Relaxed structures from a DFT study of an N vacancy near the interface of Si3N4 on the polar faces of GaN

They can include metastable forms and reference structures, such as a clean host or a free molecule. Learned potentials proposed many of the starting structures, and made any amorphous part.

A periodic cell (Ga75H21N145Si50, charge +2, net moment 1 μB), relaxed in HSE06:
291
Lattice="11.4786 0 0 -0.4415 11.4701 0 -0.2932 -0.2245 23.9293" pbc="T T T"
H 7.26 10.291 0.029
N 10.168 1.226 0.45
N 0.036 6.626 0.544
N 9.191 4.401 0.688
N 7.002 1.961 0.823
N 3.849 2.71 0.842
N 0.769 3.562 0.84
N 6.139 4.978 0.767
N 2.173 8.854 0.847
N 10.546 9.632 0.8
N 4.313 11.083 0.778
N 1.694 0.428 0.867
N 3.063 5.773 0.893
N 8.314 7.354 0.937
N 5.274 8.075 0.91
N 7.427 10.396 1.017
Ga 8.747 2.496 1.257
Ga 9.239 10.967 1.326
Ga 0.411 1.677 1.365
Ga 5.7 3.169 1.414
Ga 10.959 4.871 1.421
Ga 4.76 6.258 1.423
Ga 1.788 7.027 1.373
Ga 10.142 7.837 1.36
Ga 0.848 10.178 1.401
Ga 6.539 0.265 1.452
Ga 3.385 0.897 1.457
Ga 2.59 4.078 1.471
Ga 7.853 5.558 1.463
Ga 3.925 9.334 1.5
Ga 7.007 8.61 1.571
N 0.361 1.738 3.346
N 8.806 2.502 3.279
N 10.974 4.83 3.346
N 10.113 7.842 3.327
N 9.227 10.934 3.31
N 6.542 0.19 3.409
N 3.484 0.943 3.411
N 5.662 3.258 3.377
N 2.577 3.996 3.416
N 7.884 5.546 3.388
N 4.824 6.313 3.397
N 1.697 7.086 3.364
N 3.917 9.36 3.422
N 0.821 10.118 3.378
N 7.012 8.608 3.478
Ga 1.69 0.448 3.983
Ga 10.099 1.233 3.994
Ga 7.021 1.992 3.954
Ga 3.91 2.729 4.027
Ga 0.809 3.505 3.998
Ga 9.219 4.264 3.984
Ga 6.111 5.025 4.022
Ga 3.031 5.802 3.978
Ga -0.045 6.597 4.021
Ga 8.359 7.33 4.022
Ga 2.129 8.858 4.025
Ga 10.537 9.643 3.981
Ga 7.463 10.424 4.01
Ga 5.236 8.08 4.06
Ga 4.352 11.154 4.057
N 7.016 1.983 5.936
N 9.223 4.271 5.946
N 1.695 0.452 5.967
N 10.1 1.218 5.966
N 3.911 2.738 5.984
N 0.815 3.506 5.962
N 6.124 5.028 5.972
N 3.028 5.801 5.954
N -0.059 6.578 5.98
N 8.351 7.339 5.976
N 5.234 8.092 6.002
N 2.136 8.87 5.983
N 10.534 9.642 5.953
N 7.462 10.41 5.971
N 4.351 11.156 6.007
Ga 6.566 0.207 6.593
Ga 3.453 0.961 6.615
Ga 0.388 1.725 6.617
Ga 8.769 2.486 6.581
Ga 5.681 3.237 6.585
Ga 2.586 4.018 6.589
Ga 10.988 4.782 6.587
Ga 7.891 5.546 6.561
Ga 4.791 6.294 6.59
Ga 1.722 7.08 6.59
Ga 10.111 7.873 6.598
Ga 7.009 8.623 6.572
Ga 3.902 9.369 6.607
Ga 0.817 10.149 6.613
Ga 9.221 10.909 6.607
N 8.768 2.491 8.546
N 5.676 3.231 8.548
N 7.889 5.56 8.518
N 4.797 6.283 8.549
N 7.001 8.626 8.533
N 6.556 0.193 8.566
N 3.452 0.961 8.58
N 0.396 1.72 8.602
N 2.588 4.012 8.558
N 11.004 4.785 8.559
N 1.724 7.083 8.551
N 10.116 7.897 8.579
N 3.897 9.355 8.558
N 0.819 10.145 8.607
N 9.221 10.904 8.588
Ga 9.216 4.288 9.114
Ga 6.129 5.008 9.144
Ga -0.041 6.589 9.121
Ga 8.33 7.351 9.095
Ga 5.234 8.076 9.125
Ga 10.096 1.226 9.192
Ga 7.001 1.975 9.183
Ga 3.907 2.743 9.205
Ga 0.851 3.5 9.224
Ga 3.027 5.788 9.184
Ga 2.142 8.859 9.21
Ga 7.446 10.4 9.184
Ga 4.327 11.142 9.165
Ga 1.717 0.442 9.278
Ga 10.55 9.681 9.256
N 10.073 1.235 11.142
N 9.22 4.335 11.058
N 6.153 4.979 11.114
N 3.018 5.792 11.143
N -0.052 6.629 11.091
N 8.344 7.375 11.054
N 5.246 8.038 11.074
N 4.287 11.092 11.11
N 7.006 1.961 11.163
N 3.906 2.752 11.17
N 0.846 3.515 11.235
N 2.149 8.832 11.185
N 7.434 10.392 11.168
N 1.725 0.418 11.273
N 10.548 9.719 11.417
Ga 10.988 4.836 11.618
Ga 10.09 7.884 11.615
Ga 6.479 0.16 11.717
Ga 8.782 2.555 11.693
Ga 7.884 5.6 11.658
Ga 4.809 6.245 11.701
Ga 6.981 8.597 11.678
Ga 3.94 9.287 11.722
Ga 0.363 1.702 11.85
Ga 5.673 3.208 11.772
Ga 1.713 7.052 11.775
Ga 3.502 0.961 11.854
Ga 2.62 4.039 11.916
Ga 9.115 11.015 11.886
Ga 0.95 10.109 12.021
H 0.212 1.515 13.394
H 3.786 1.124 13.451
N 6.1 0.001 13.551
N 8.968 2.968 13.551
N 10.854 5.187 13.585
N 8.199 5.811 13.59
N 5.028 6.089 13.607
N 6.928 8.277 13.579
N 1.479 7.131 13.737
N 4.065 8.7 13.743
N 2.941 4.287 13.799
N 9.025 0.011 13.943
N 5.567 3.131 13.864
H 0.007 4.456 14.018
N 1.553 9.798 13.97
H 6.535 3.366 14.102
Si 9.209 4.563 14.09
H 4.308 9.639 14.099
Si 8.224 7.378 14.185
Si 5.444 7.607 14.206
Si 4.548 4.634 14.36
Si 0.038 6.619 14.379
H 0.465 2.622 14.474
Si 2.432 8.386 14.508
H 9.32 10.997 14.502
Si 5.571 1.331 14.571
Si 6.954 11.21 14.624
Si 8.837 1.728 14.717
N 0.551 3.402 15.131
N 7.25 1.399 15.264
Si 2.188 3.887 15.271
Si 0.903 10.596 15.267
N 1.518 0.802 15.512
N 9.24 4.344 15.747
N 10.68 10.625 15.683
N 3.373 2.727 15.838
N 8.526 7.912 15.793
N 4.654 0.453 15.903
N 10.105 1.83 15.908
N 5.721 7.649 15.906
N 6.596 10.191 15.918
N -0.368 6.771 16.019
N 4.698 4.824 16.084
Si 10.628 3.44 16.186
N 2.83 8.036 16.171
Si -0.103 0.787 16.293
Si 3.021 1.169 16.289
H 9.083 5.111 16.387
N 1.942 5.25 16.386
Si 7.047 8.624 16.435
Si 9.827 7.587 16.908
Si 4.402 7.922 16.919
N 1.307 10.016 16.895
Si 5.277 10.874 16.929
Si 4.531 3.332 16.987
H 6.417 2.054 17.07
Si 3.446 5.39 17.201
Si 0.511 5.702 17.21
Si -0.342 10.192 17.313
N 4.263 9.57 17.525
N 11.082 4.19 17.623
Si 2.53 9.16 17.617
N 5.682 2.346 17.716
H 6.826 6.035 17.824
N 2.584 1.356 17.925
N 10.318 8.903 17.932
N -0.136 0.305 18.004
N 9.407 6.419 18.063
N 4.07 6.69 18.099
N 7.116 8.765 18.138
N 6.848 0.12 18.172
N 3.484 3.998 18.19
H 2.059 0.61 18.355
N 0.61 6.738 18.588
H 8.713 2.135 18.77
Si 7.935 5.978 18.792
Si 2.683 2.721 18.949
Si 7.378 10.365 18.879
N 9.663 2.195 19.12
Si 10.067 3.87 19.075
Si 5.893 1.277 19.16
N 8.37 4.42 19.339
N 2.116 8.836 19.333
Si 10.378 0.674 19.436
Si 10.571 6.501 19.379
N 8.99 10.664 19.49
Si 10.112 9.289 19.646
Si 6.515 8.118 19.717
Si 4.289 6.266 19.83
N 4.984 -0.082 19.947
N 1.319 3.024 19.978
Si 1.612 7.259 19.953
N 3.853 2.272 20.096
N 10.945 4.97 20.073
N 5.435 4.892 20.167
N 7.509 6.849 20.233
N 2.573 5.854 20.268
N 9.895 7.761 20.305
N 4.907 7.917 20.256
N 6.65 9.745 20.307
N 6.417 2.474 20.362
Si 7.121 4.042 20.445
N 2.148 0.314 20.5
Si 1.141 4.649 20.628
N -0.018 9.882 20.579
Si 1.729 10.059 20.58
Si 3.784 0.718 20.802
Si 4.911 3.353 20.762
Si 4.791 9.733 20.8
N 11.003 0.922 21.143
Si 1.141 1.591 21.065
H -0.376 10.693 21.099
N 0.697 7.353 21.544
Si 8.698 7.357 21.472
H 0.155 8.214 21.498
N 3.15 9.881 21.664
Si 7.27 10.084 21.914
N 8.38 0.268 22.148
N 7.371 4.301 22.176
N 0.779 4.822 22.327
N 8.205 8.73 22.311
N 4.524 3.623 22.413
N 9.553 6.016 22.357
N 5.539 10.139 22.393
H 7.576 0.812 22.478
N 4.083 0.93 22.473
Si 9.814 1.247 22.517
N 1.685 2.295 22.543
N 10.13 3.022 22.525
H 5.49 6.107 22.562
Si -0.163 6.226 22.654
Si 8.977 4.386 22.845
Si 5.791 4.713 22.948
Si 0.386 3.343 23.05
Si 4.064 10.821 22.959
Si 3.437 2.396 23.053
H 10.187 9.392 23.711
H 5.022 7.902 23.821
H 1.935 8.632 23.756
H 7.97 7.285 23.858

A periodic cell (Ga75H21N145Si50, charge +1), relaxed in HSE06:
291
Lattice="11.4786 0 0 -0.4415 11.4701 0 -0.2932 -0.2245 23.9293" pbc="T T T"
H 7.258 10.295 0.024
N 10.163 1.232 0.447
N 0.031 6.631 0.538
N 9.186 4.407 0.684
N 6.997 1.965 0.822
N 3.842 2.714 0.838
N 0.765 3.568 0.835
N 6.134 4.981 0.765
N 2.167 8.858 0.845
N 10.54 9.637 0.798
N 4.308 11.086 0.774
N 1.687 0.432 0.865
N 3.057 5.777 0.891
N 8.308 7.358 0.933
N 5.268 8.078 0.909
N 7.422 10.4 1.013
Ga 8.742 2.5 1.256
Ga 9.233 10.972 1.326
Ga 0.405 1.682 1.364
Ga 5.694 3.173 1.413
Ga 10.953 4.876 1.417
Ga 4.755 6.261 1.424
Ga 1.781 7.03 1.372
Ga 10.137 7.841 1.357
Ga 0.842 10.183 1.403
Ga 6.534 0.268 1.452
Ga 3.379 0.901 1.455
Ga 2.584 4.082 1.47
Ga 7.848 5.562 1.462
Ga 3.918 9.338 1.5
Ga 7.002 8.614 1.57
N 0.354 1.742 3.345
N 8.8 2.505 3.278
N 10.967 4.833 3.341
N 10.106 7.845 3.322
N 9.22 10.937 3.308
N 6.535 0.192 3.408
N 3.476 0.946 3.409
N 5.654 3.261 3.375
N 2.569 3.999 3.415
N 7.877 5.549 3.385
N 4.816 6.315 3.397
N 1.689 7.089 3.361
N 3.909 9.363 3.421
N 0.814 10.121 3.377
N 7.005 8.611 3.475
Ga 1.682 0.45 3.989
Ga 10.092 1.235 3.998
Ga 7.013 1.994 3.957
Ga 3.901 2.732 4.029
Ga 0.801 3.509 4.002
Ga 9.212 4.268 3.988
Ga 6.104 5.028 4.025
Ga 3.022 5.805 3.983
Ga -0.053 6.6 4.024
Ga 8.352 7.332 4.025
Ga 2.12 8.86 4.031
Ga 10.53 9.645 3.985
Ga 7.458 10.425 4.016
Ga 5.23 8.083 4.064
Ga 4.345 11.156 4.06
N 7.007 1.984 5.935
N 9.215 4.274 5.947
N 1.685 0.452 5.97
N 10.091 1.217 5.968
N 3.9 2.739 5.983
N 0.805 3.509 5.963
N 6.116 5.03 5.971
N 3.017 5.804 5.956
N -0.07 6.58 5.976
N 8.343 7.341 5.972
N 5.227 8.094 6.003
N 2.125 8.871 5.986
N 10.526 9.642 5.95
N 7.455 10.41 5.974
N 4.342 11.156 6.006
Ga 6.559 0.206 6.599
Ga 3.444 0.962 6.62
Ga 0.378 1.728 6.624
Ga 8.761 2.488 6.586
Ga 5.672 3.239 6.589
Ga 2.576 4.02 6.597
Ga 10.979 4.788 6.6
Ga 7.883 5.552 6.572
Ga 4.781 6.296 6.597
Ga 1.707 7.081 6.604
Ga 10.101 7.874 6.61
Ga 7.005 8.62 6.586
Ga 3.892 9.369 6.613
Ga 0.802 10.148 6.63
Ga 9.217 10.905 6.622
N 8.758 2.49 8.545
N 5.665 3.232 8.546
N 7.88 5.566 8.521
N 4.784 6.284 8.55
N 6.999 8.62 8.541
N 6.546 0.191 8.566
N 3.441 0.96 8.581
N 0.386 1.723 8.603
N 2.576 4.014 8.56
N 10.991 4.794 8.565
N 1.704 7.083 8.558
N 10.105 7.9 8.572
N 3.888 9.353 8.558
N 0.8 10.14 8.617
N 9.218 10.896 8.596
Ga 9.203 4.291 9.124
Ga 8.34 7.353 9.138
Ga 5.229 8.076 9.134
Ga 10.086 1.221 9.197
Ga 6.99 1.975 9.185
Ga 3.894 2.744 9.21
Ga 0.835 3.507 9.235
Ga 6.121 5.012 9.151
Ga 3.011 5.793 9.193
Ga -0.067 6.605 9.164
Ga 2.13 8.857 9.222
Ga 7.439 10.397 9.192
Ga 4.316 11.138 9.173
Ga 1.702 0.438 9.283
Ga 10.536 9.658 9.315
N 10.062 1.233 11.142
N 9.198 4.33 11.057
N 6.137 4.977 11.11
N 3.003 5.796 11.145
N -0.083 6.641 11.113
N 8.354 7.373 11.078
N 5.24 8.039 11.076
N 4.275 11.088 11.113
N 6.99 1.959 11.158
N 3.892 2.75 11.17
N 0.83 3.52 11.239
N 2.141 8.83 11.186
N 7.425 10.394 11.167
N 1.711 0.417 11.27
N 10.534 9.701 11.425
Ga 10.963 4.844 11.634
Ga 6.469 0.158 11.714
Ga 8.769 2.553 11.693
Ga 7.865 5.603 11.687
Ga 4.795 6.245 11.703
Ga 6.984 8.59 11.686
Ga 3.93 9.28 11.736
Ga 5.66 3.208 11.771
Ga 1.684 7.05 11.796
Ga 3.487 0.958 11.858
Ga 0.351 1.704 11.85
Ga 2.606 4.044 11.918
Ga 10.07 7.865 11.872
Ga 9.114 11.005 11.886
Ga 0.933 10.103 12.021
H 3.753 1.117 13.447
H 0.204 1.517 13.395
N 6.099 0.014 13.549
N 8.947 2.955 13.548
N 10.795 5.197 13.579
N 8.125 5.782 13.614
N 5.026 6.09 13.601
N 6.965 8.277 13.58
N 1.419 7.129 13.736
N 4.061 8.678 13.742
N 2.945 4.287 13.795
N 9.022 0.006 13.945
N 5.567 3.129 13.867
H -0.018 4.528 14.027
N 1.558 9.8 13.967
H 6.537 3.372 14.092
Si 9.165 4.559 14.082
Si 8.345 7.398 14.121
H 4.279 9.614 14.118
Si 5.48 7.6 14.195
Si -0.155 6.767 14.26
Si 4.549 4.639 14.358
H 0.453 2.656 14.45
Si 2.402 8.351 14.493
H 9.316 10.991 14.503
Si 5.587 1.339 14.578
Si 6.952 11.202 14.619
Si 8.835 1.723 14.718
N 0.548 3.415 15.129
N 7.252 1.39 15.277
Si 2.179 3.909 15.265
Si 0.909 10.601 15.261
N 1.523 0.808 15.507
N 9.214 4.328 15.743
N 10.684 10.636 15.674
N 3.365 2.742 15.84
N 8.522 7.921 15.78
N 4.654 0.465 15.902
N 10.108 1.836 15.902
N 5.718 7.647 15.9
N 6.588 10.187 15.914
N -0.397 6.802 15.978
N 4.698 4.832 16.085
Si 10.621 3.455 16.169
N 2.822 8.039 16.167
Si -0.097 0.799 16.28
Si 3.022 1.181 16.283
H 9.058 5.109 16.367
N 1.945 5.261 16.387
Si 7.052 8.613 16.413
Si 9.814 7.602 16.887
Si 4.397 7.926 16.903
N 1.304 10.026 16.893
Si 5.274 10.873 16.919
Si 4.528 3.341 16.983
H 6.411 2.057 17.062
Si 3.441 5.396 17.199
Si 0.496 5.744 17.153
Si -0.346 10.2 17.303
N 4.259 9.574 17.518
N 11.073 4.218 17.602
Si 2.526 9.161 17.602
N 5.681 2.354 17.713
H 6.814 6.046 17.824
N 2.588 1.362 17.923
N 10.309 8.917 17.926
N -0.137 0.315 17.997
N 9.398 6.437 18.055
N 4.068 6.698 18.094
N 7.112 8.77 18.128
N 6.847 0.123 18.165
N 3.489 4.006 18.195
H 2.061 0.615 18.347
N 0.601 6.757 18.563
H 8.728 2.148 18.724
Si 7.931 5.99 18.782
Si 2.678 2.73 18.942
Si 7.376 10.367 18.867
Si 10.068 3.89 19.05
Si 5.899 1.281 19.15
N 9.664 2.211 19.108
N 8.365 4.431 19.33
N 2.114 8.844 19.326
Si 10.375 0.687 19.421
Si 10.567 6.517 19.357
N 8.985 10.676 19.485
Si 10.109 9.299 19.634
Si 6.511 8.126 19.702
Si 4.282 6.276 19.819
N 4.983 -0.069 19.944
Si 1.603 7.266 19.93
N 1.308 3.031 19.968
N 3.833 2.287 20.108
N 10.94 4.986 20.059
N 5.429 4.902 20.169
N 7.504 6.857 20.228
N 2.564 5.862 20.256
N 9.893 7.772 20.298
N 4.904 7.926 20.251
N 6.648 9.752 20.299
N 6.41 2.483 20.355
Si 7.116 4.053 20.435
N 2.145 0.32 20.498
Si 1.131 4.659 20.612
N -0.021 9.89 20.573
Si 1.726 10.064 20.571
Si 3.78 0.728 20.798
Si 4.905 3.362 20.757
Si 4.789 9.74 20.792
N 10.997 0.933 21.135
Si 1.137 1.6 21.055
H -0.378 10.702 21.091
N 0.693 7.36 21.534
Si 8.695 7.367 21.46
H 0.149 8.22 21.487
N 3.148 9.887 21.658
Si 7.267 10.089 21.905
N 8.377 0.274 22.146
N 7.367 4.306 22.17
N 0.773 4.829 22.316
N 8.203 8.737 22.306
N 4.523 3.628 22.412
N 9.548 6.024 22.352
N 5.537 10.146 22.387
H 7.573 0.816 22.48
N 4.079 0.935 22.471
Si 9.811 1.254 22.509
N 1.681 2.302 22.537
N 10.125 3.029 22.522
H 5.486 6.113 22.562
Si -0.167 6.233 22.641
Si 8.972 4.394 22.838
Si 5.789 4.718 22.944
Si 3.433 2.402 23.047
Si 0.383 3.351 23.043
Si 4.061 10.825 22.953
H 10.181 9.398 23.709
H 5.016 7.905 23.82
H 1.929 8.637 23.755
H 7.965 7.289 23.853

A periodic cell (Ga75H21N145Si50, net moment 1 μB), relaxed in HSE06:
291
Lattice="11.4786 0 0 -0.4415 11.4701 0 -0.2932 -0.2245 23.9293" pbc="T T T"
H 7.251 10.301 0.018
N 10.163 1.231 0.444
N 0.03 6.629 0.537
N 9.186 4.406 0.681
N 6.996 1.964 0.819
N 3.842 2.712 0.836
N 0.765 3.565 0.832
N 6.135 4.981 0.762
N 2.164 8.857 0.842
N 10.538 9.635 0.795
N 4.309 11.083 0.77
N 1.685 0.431 0.863
N 3.055 5.775 0.887
N 8.307 7.358 0.928
N 5.264 8.077 0.904
N 7.419 10.4 1.007
Ga 8.741 2.499 1.255
Ga 9.231 10.972 1.324
Ga 0.404 1.681 1.364
Ga 5.693 3.172 1.411
Ga 10.953 4.874 1.415
Ga 4.753 6.259 1.421
Ga 1.779 7.028 1.372
Ga 10.135 7.839 1.356
Ga 0.839 10.182 1.403
Ga 6.532 0.268 1.451
Ga 3.378 0.898 1.452
Ga 2.583 4.08 1.469
Ga 7.848 5.561 1.459
Ga 3.915 9.337 1.498
Ga 7 8.614 1.565
N 0.35 1.741 3.344
N 8.796 2.505 3.276
N 10.964 4.832 3.338
N 10.102 7.845 3.318
N 9.216 10.937 3.304
N 6.53 0.192 3.405
N 3.471 0.945 3.406
N 5.65 3.259 3.371
N 2.564 3.999 3.413
N 7.873 5.548 3.381
N 4.81 6.315 3.392
N 1.685 7.089 3.359
N 3.902 9.362 3.418
N 0.809 10.121 3.374
N 6.999 8.612 3.469
Ga 1.677 0.449 3.994
Ga 10.087 1.234 4.001
Ga 7.009 1.994 3.959
Ga 3.897 2.731 4.031
Ga 0.796 3.509 4.006
Ga 9.209 4.267 3.988
Ga 6.099 5.028 4.024
Ga 3.016 5.806 3.988
Ga -0.058 6.599 4.025
Ga 8.347 7.333 4.024
Ga 2.114 8.859 4.035
Ga 10.524 9.645 3.988
Ga 7.453 10.426 4.016
Ga 5.224 8.082 4.062
Ga 4.339 11.156 4.061
N 7 1.985 5.933
N 9.21 4.274 5.942
N 10.517 9.643 5.948
N 1.676 0.451 5.971
N 10.084 1.216 5.967
N 3.892 2.739 5.982
N 0.796 3.511 5.964
N 6.107 5.03 5.965
N 3.007 5.806 5.956
N -0.078 6.582 5.971
N 8.335 7.342 5.965
N 5.217 8.094 5.996
N 2.115 8.871 5.986
N 7.449 10.412 5.969
N 4.334 11.157 6.004
Ga 6.551 0.207 6.603
Ga 3.435 0.961 6.627
Ga 0.37 1.729 6.632
Ga 8.755 2.49 6.59
Ga 5.665 3.241 6.594
Ga 2.567 4.021 6.603
Ga 10.972 4.794 6.611
Ga 7.875 5.551 6.571
Ga 4.773 6.296 6.6
Ga 1.694 7.081 6.616
Ga 10.094 7.875 6.618
Ga 6.995 8.622 6.585
Ga 3.882 9.368 6.616
Ga 0.791 10.146 6.642
Ga 9.211 10.904 6.631
N 8.75 2.492 8.543
N 5.655 3.233 8.546
N 7.868 5.561 8.507
N 4.773 6.283 8.545
N 6.982 8.626 8.527
N 6.535 0.194 8.564
N 3.429 0.959 8.582
N 0.376 1.727 8.605
N 2.566 4.014 8.56
N 10.983 4.804 8.569
N 1.687 7.083 8.565
N 10.092 7.902 8.565
N 3.874 9.355 8.555
N 0.786 10.139 8.621
N 9.21 10.896 8.599
Ga 9.195 4.298 9.132
Ga 8.324 7.354 9.138
Ga 5.216 8.077 9.135
Ga 10.075 1.222 9.206
Ga 6.983 1.978 9.19
Ga 3.884 2.745 9.216
Ga 0.822 3.515 9.246
Ga 6.115 5.015 9.158
Ga 2.998 5.795 9.201
Ga -0.089 6.62 9.208
Ga 2.118 8.857 9.233
Ga 7.43 10.396 9.194
Ga 4.306 11.137 9.179
Ga 1.689 0.436 9.292
Ga 10.521 9.648 9.347
N 8.316 7.375 11.04
N 10.049 1.241 11.147
N 9.193 4.337 11.055
N 6.128 4.977 11.113
N 2.993 5.794 11.143
N -0.116 6.674 11.148
N 5.214 8.039 11.067
N 4.266 11.088 11.117
N 6.984 1.963 11.157
N 3.884 2.748 11.171
N 0.82 3.526 11.24
N 2.131 8.831 11.191
N 7.412 10.399 11.161
N 1.699 0.417 11.275
N 10.523 9.71 11.423
Ga 6.462 0.16 11.714
Ga 8.763 2.569 11.705
Ga 10.954 4.87 11.654
Ga 7.864 5.623 11.695
Ga 4.784 6.246 11.706
Ga 6.965 8.587 11.683
Ga 3.917 9.277 11.749
Ga 5.653 3.212 11.77
Ga 1.669 7.048 11.82
Ga 3.475 0.957 11.863
Ga 0.339 1.71 11.852
Ga 2.597 4.047 11.922
Ga 9.105 11.002 11.887
Ga 9.991 7.907 12.04
Ga 0.912 10.092 12.024
H 3.732 1.11 13.449
H 0.194 1.526 13.397
N 6.1 0.028 13.55
N 8.928 2.986 13.557
N 10.83 5.182 13.592
N 8.157 5.843 13.604
N 5.013 6.083 13.604
N 6.889 8.313 13.572
N 2.954 4.25 13.8
N 1.548 7.046 13.762
N 4.057 8.684 13.752
N 9.019 0.023 13.938
N 5.574 3.126 13.867
H 0 4.5 14.019
Si 8.383 7.531 13.995
N 1.544 9.765 13.972
H 6.547 3.371 14.079
Si 9.174 4.608 14.083
H 4.292 9.615 14.125
Si -0.086 6.797 14.249
Si 5.466 7.596 14.199
Si 4.552 4.631 14.357
H 0.467 2.644 14.466
Si 2.423 8.326 14.494
H 9.315 11.004 14.491
Si 5.597 1.344 14.586
Si 6.955 11.202 14.615
Si 8.831 1.742 14.715
N 0.568 3.386 15.162
N 7.254 1.391 15.288
Si 2.191 3.897 15.274
Si 0.912 10.586 15.259
N 1.538 0.795 15.503
N 9.222 4.343 15.745
N 8.556 7.953 15.731
N 10.688 10.642 15.673
N 4.664 0.458 15.908
N 10.107 1.839 15.901
N 3.382 2.731 15.851
N 5.727 7.641 15.906
N 6.597 10.185 15.912
N -0.351 6.78 15.995
N 4.711 4.822 16.087
Si 10.623 3.46 16.168
N 2.837 8.037 16.185
Si -0.089 0.804 16.269
Si 3.032 1.17 16.285
H 9.085 5.128 16.368
N 1.964 5.243 16.404
Si 7.081 8.602 16.384
Si 9.834 7.596 16.843
Si 4.415 7.926 16.913
N 1.311 10.026 16.898
Si 5.287 10.865 16.916
Si 4.543 3.334 16.987
H 6.421 2.045 17.058
Si 3.46 5.39 17.202
Si 0.511 5.739 17.155
Si -0.343 10.202 17.297
N 4.272 9.574 17.532
N 11.078 4.21 17.61
Si 2.535 9.158 17.598
N 5.699 2.347 17.716
H 6.817 6.042 17.817
N 2.595 1.357 17.927
N 10.323 8.91 17.916
N -0.131 0.319 17.992
N 9.403 6.445 18.037
N 4.088 6.69 18.101
N 7.126 8.763 18.113
N 6.863 0.119 18.165
N 3.511 4.001 18.205
H 2.053 0.616 18.344
N 0.616 6.745 18.577
H 8.746 2.141 18.685
Si 7.942 5.992 18.765
Si 2.686 2.729 18.941
Si 7.391 10.357 18.855
Si 10.073 3.886 19.047
Si 5.921 1.275 19.147
N 9.662 2.206 19.117
N 8.369 4.433 19.323
Si 10.57 6.514 19.34
N 2.126 8.839 19.328
Si 10.381 0.683 19.414
N 8.997 10.669 19.481
Si 10.123 9.29 19.617
Si 6.52 8.122 19.686
Si 4.29 6.274 19.82
N 4.995 -0.066 19.946
Si 1.61 7.263 19.935
N 1.31 3.031 19.965
N 3.826 2.29 20.123
N 10.937 4.985 20.062
N 5.437 4.901 20.177
N 7.512 6.855 20.218
N 2.574 5.861 20.266
N 9.904 7.766 20.293
N 4.916 7.925 20.252
N 6.657 9.748 20.29
N 6.414 2.483 20.355
Si 7.12 4.056 20.427
N 2.153 0.316 20.501
Si 1.131 4.659 20.607
N -0.013 9.886 20.566
Si 1.734 10.059 20.566
Si 3.788 0.727 20.797
Si 4.911 3.359 20.757
Si 4.8 9.737 20.785
N 11.004 0.931 21.133
Si 1.144 1.599 21.05
H -0.373 10.696 21.084
Si 8.702 7.364 21.449
N 0.702 7.362 21.546
H 0.154 8.219 21.492
N 3.158 9.885 21.655
Si 7.277 10.083 21.895
N 8.384 0.269 22.14
N 7.372 4.305 22.167
N 0.775 4.826 22.315
N 8.211 8.732 22.301
N 4.53 3.625 22.414
N 9.551 6.022 22.351
N 5.548 10.144 22.382
H 7.58 0.81 22.472
N 4.086 0.932 22.472
Si 9.817 1.252 22.502
N 1.685 2.3 22.535
N 10.128 3.027 22.521
H 5.495 6.114 22.563
Si -0.164 6.232 22.639
Si 8.976 4.393 22.834
Si 5.794 4.717 22.94
Si 4.069 10.821 22.947
Si 3.437 2.399 23.044
Si 0.386 3.349 23.039
H 10.178 9.396 23.706
H 7.966 7.289 23.847
H 5.011 7.904 23.816
H 1.923 8.634 23.752
